Relaxed surfaces of GeYAsO6 (P21/m)

Miller indices refer to the conventional cell with roughly a = 7.6 Å, b = 5.8 Å, c = 5.1 Å, beta = 90.9°. A slab's termination, or an adsorbate's site, needn't be the most stable one. Unless it was free, the lattice is the bulk crystal's, which may come from another functional.

A (100) slab (4 As, 4 Ge, 24 O and 4 Y atoms), relaxed in r2SCAN with the first 13 atoms held:
36
Lattice="5.1476 0 0 0 5.687 0 0 0 29.2466" pbc="T T F"
O 1.151 1.422 12.894
O 1.178 4.265 13.196
Ge 0 0 13.441
Ge 0 2.844 13.441
O 3.969 1.422 13.686
O 3.997 4.265 13.988
O 0.741 0.108 15.259
O 0.741 2.736 15.259
Y 2.391 4.265 15.524
As 0.286 1.422 16.271
O 3.833 1.422 16.711
O 4.038 4.265 16.937
O 1.315 1.422 17.554
O 0.558 2.702 7.312
O 1.001 0.073 7.765
As 0.326 1.46 8.43
Y 2.009 3.992 8.362
O 3.948 1.267 9.085
O 4.025 4.131 9.269
O 1.377 2.104 9.678
O 1.356 4.737 10.395
As 4.892 4.317 10.659
Y 2.735 1.401 11.282
O 4.466 2.949 11.608
O 4.314 5.576 11.653
O 1.512 4.265 17.693
As 5.086 4.265 18.204
Y 2.959 1.422 18.97
O 4.596 2.944 19.214
O 4.596 5.587 19.214
O 1.426 4.266 20.422
O 1.48 1.423 20.655
Ge 0.268 2.882 20.953
Ge 0.268 5.649 20.953
O 4.322 1.422 21.317
O 4.61 4.265 21.847

A (201) slab (8 As, 8 Ge, 48 O and 8 Y atoms), relaxed in r2SCAN with the first 28 atoms held:
72
Lattice="5.687 0 0 0 12.6366 0 0 0 27.1591" pbc="T T F"
As 1.422 5.586 11.362
O 1.422 1.088 11.516
O 4.265 1.248 11.774
Ge 0 0 12.03
Ge 2.844 0 12.03
Y 4.265 3.455 12.034
Y 1.422 9.182 12.026
O 1.422 11.388 12.286
O 4.265 11.548 12.544
As 4.265 7.051 12.698
O 1.422 5.536 13.006
O 2.951 8.024 13.232
O 5.579 8.024 13.232
O 4.265 5.508 13.31
O 1.422 3.019 13.849
O 0.108 0.503 13.927
O 2.736 0.503 13.927
O 4.265 2.991 14.153
As 1.422 1.476 14.461
O 1.422 9.615 14.616
O 4.265 9.775 14.873
Y 1.422 5.072 15.125
Ge 0 8.527 15.129
Ge 2.844 8.527 15.129
Y 4.265 11.982 15.133
O 1.422 7.279 15.385
O 4.265 7.439 15.643
As 4.265 2.941 15.797
O 0.094 8.661 7.669
O 2.749 8.661 7.669
O 1.422 11.157 7.842
O 4.265 12.278 7.901
As 1.422 9.51 8.242
O 4.265 5.304 8.437
O 1.422 5.233 8.48
O 1.422 2.825 8.776
Y 1.422 0.428 8.872
Ge 0.009 4.167 8.936
Ge 2.835 4.167 8.936
Y 4.265 7.823 8.872
O 4.265 3.014 9.252
As 4.265 11.473 9.336
O 4.265 9.877 9.766
O 1.422 9.484 9.933
O 2.926 12.186 10.177
O 5.605 12.186 10.177
O 1.422 7.093 10.739
O 0.123 4.545 10.798
O 2.721 4.545 10.798
O 4.265 7.135 11.043
O 1.422 1.392 16.116
O 4.265 1.434 16.42
O 2.966 3.982 16.361
O 5.564 3.982 16.361
O 0.083 8.977 16.982
O 2.761 8.977 16.982
O 4.265 11.679 17.226
O 1.422 11.286 17.394
As 1.422 9.69 17.823
O 1.422 5.512 17.907
Ge 2.852 4.36 18.224
Ge 5.678 4.36 18.224
Y 1.422 0.704 18.287
Y 4.265 8.099 18.287
O 4.265 5.701 18.383
O 1.422 3.223 18.722
O 4.265 3.294 18.679
As 4.265 11.654 18.917
O 1.422 8.885 19.258
O 4.265 10.006 19.317
O 2.938 12.502 19.49
O 5.593 12.502 19.49

A (11-1) slab (8 As, 8 Ge, 48 O and 8 Y atoms), relaxed in r2SCAN with the first 29 atoms held:
72
Lattice="7.6707 0 0 -3.5925 8.5816 0 0 0 28.837" pbc="T T F"
O 0.345 5.429 12.599
As 1.624 6.578 12.614
Y -1.897 5.756 12.652
O 0.934 8.069 12.697
O 2.607 3.785 12.847
O -1.083 3.276 12.931
Ge 0.762 3.53 12.889
Y 3.421 1.304 13.127
O -3.002 7.573 13.081
As -0.101 0.482 13.164
O 1.179 1.631 13.179
O 2.293 6.245 14.163
O 6.496 0.641 14.42
O 4.696 4.944 14.417
Ge 2.87 4.413 14.581
O 1.044 3.881 14.744
O -0.756 8.185 14.742
O 3.447 2.581 14.999
O 4.561 7.194 15.983
Y 2.319 7.521 16.035
As -1.83 8.344 15.997
O 1.072 1.252 16.081
O -0.848 5.55 16.231
O 3.134 5.041 16.314
Ge 4.978 5.295 16.273
O 4.807 0.757 16.464
As 4.116 2.247 16.548
Y -0.034 3.069 16.51
O 5.396 3.396 16.563
O 3.551 1.517 7.896
O -1.778 4.376 8.129
O -1.097 7.47 8.175
O 0.506 1.045 8.332
Ge 2.173 0.607 8.492
Y 0.07 3.349 8.798
O 0.66 5.447 8.968
O 4.128 6.31 9.037
O 3.465 3.673 9.342
As 4.742 4.796 9.26
As -0.062 6.87 9.445
O 5.94 2.004 9.51
O 1.149 8.061 9.493
Ge 4.061 1.957 9.632
Y 3.231 8.127 9.764
O 2.563 1.101 10.186
O 5.513 4.483 10.799
O -1.031 6.894 10.798
O 0.325 3.163 10.942
Ge 6.243 2.633 11.292
O 2.726 6.472 11.382
O 4.522 2.134 11.462
O 6.87 0.814 11.635
O -1.147 8.039 17.553
O 2.964 2.432 17.722
O 1.269 6.683 17.754
Ge -0.56 6.18 17.95
O 5.305 5.564 18.124
O 0.224 4.361 18.289
O 6.698 1.785 18.498
Y 2.791 1.002 19.391
Ge 1.6 6.85 19.563
O 4.859 0.098 19.736
O -0.32 6.79 19.651
O 3.332 6.744 19.777
As 5.913 1.54 19.969
O 4.425 2.535 19.997
As 0.462 3.939 19.965
Y 4.467 4.867 19.953
O 1.342 2.515 20.068
O 1.635 5.105 20.432
O -1.07 4.15 20.606
O 6.701 1.335 21.363

A (101) slab (12 As, 12 Ge, 72 O and 12 Y atoms), relaxed in r2SCAN with the first 44 atoms held:
108
Lattice="9.0725 0 0 0 11.374 0 0 0 28.427" pbc="T T F"
O 5.537 4.265 11.847
O 5.537 9.952 11.847
O 0.847 4.265 11.967
O 0.847 9.952 11.967
O 5.614 1.422 12.143
O 5.614 7.109 12.143
O 1.086 1.422 12.154
O 1.086 7.109 12.154
Ge 0 0 12.821
Ge 0 2.844 12.821
Ge 0 5.687 12.821
Ge 0 8.531 12.821
O 3.458 4.265 13.5
O 7.987 4.265 13.488
O 3.458 9.952 13.5
O 7.987 9.952 13.488
O 8.225 1.422 13.676
O 8.225 7.109 13.676
O 3.536 1.422 13.795
O 3.536 7.109 13.795
Y 5.824 4.265 13.998
Y 5.824 9.952 13.998
O 1.121 2.951 14.433
O 1.121 5.579 14.433
O 1.121 8.638 14.433
O 1.121 11.266 14.433
As 2.218 4.265 14.602
As 2.218 9.952 14.602
As 4.051 1.422 15.357
As 4.051 7.109 15.357
O 5.148 0.108 15.527
O 5.148 2.736 15.527
O 5.148 5.795 15.527
O 5.148 8.423 15.527
Y 0.445 1.422 15.962
Y 0.445 7.109 15.962
O 2.733 4.265 16.164
O 2.733 9.952 16.164
O 7.116 4.265 16.284
O 7.116 9.952 16.284
O 2.81 1.422 16.46
O 7.354 1.422 16.471
O 2.81 7.109 16.46
O 7.354 7.109 16.471
O 3.306 1.157 7.574
O 3.306 6.844 7.574
O 3.143 4.184 7.834
O 3.143 9.872 7.834
Ge 3.029 2.618 8.521
Ge 3.029 8.305 8.521
Ge 2.404 5.682 8.652
Ge 2.404 11.369 8.652
O 0.824 5.002 8.773
O 0.824 10.689 8.773
O 6.106 4.825 9.224
O 6.106 10.512 9.224
O 6.713 2.016 9.425
O 6.713 7.703 9.425
O 1.905 1.727 9.555
O 1.905 7.414 9.555
Y 8.215 4.168 9.718
Y 8.215 9.855 9.718
O 4.117 2.919 10.016
O 4.117 8.606 10.016
O 3.589 5.526 10.225
O 3.589 11.213 10.225
As 4.937 4.416 10.312
As 4.937 10.103 10.312
As 6.855 1.503 10.998
As 6.855 7.19 10.998
O 7.901 0.138 11.201
O 7.901 5.825 11.201
O 7.951 2.772 11.394
O 7.951 8.459 11.394
Y 3.206 1.587 11.697
Y 3.206 7.274 11.697
Ge 6.275 0.026 17.138
Ge 6.275 5.713 17.138
Ge 6.225 2.855 17.165
Ge 6.225 8.542 17.165
O 0.7 4.368 17.729
O 0.7 10.055 17.729
O 5.337 1.43 17.874
O 5.231 4.302 17.865
O 5.337 7.117 17.874
O 5.231 9.989 17.865
Y 3.096 4.87 18.212
Y 3.096 10.557 18.212
O 0.886 1.474 18.597
O 7.434 5.652 18.615
O 0.886 7.161 18.597
O 7.434 11.339 18.615
O 7.534 2.96 18.821
As 8.547 4.353 18.845
O 7.534 8.647 18.821
As 8.547 10.04 18.845
O 2.88 3.274 19.58
O 2.88 8.961 19.58
As 2.098 1.841 19.823
As 2.098 7.528 19.823
O 3.147 0.561 19.889
O 3.147 6.248 19.889
Y 8.324 1.302 20.179
Y 8.324 6.989 20.179
O 8.928 4.801 20.419
O 8.928 10.488 20.419
O 1.033 1.916 21.144
O 1.033 7.603 21.144
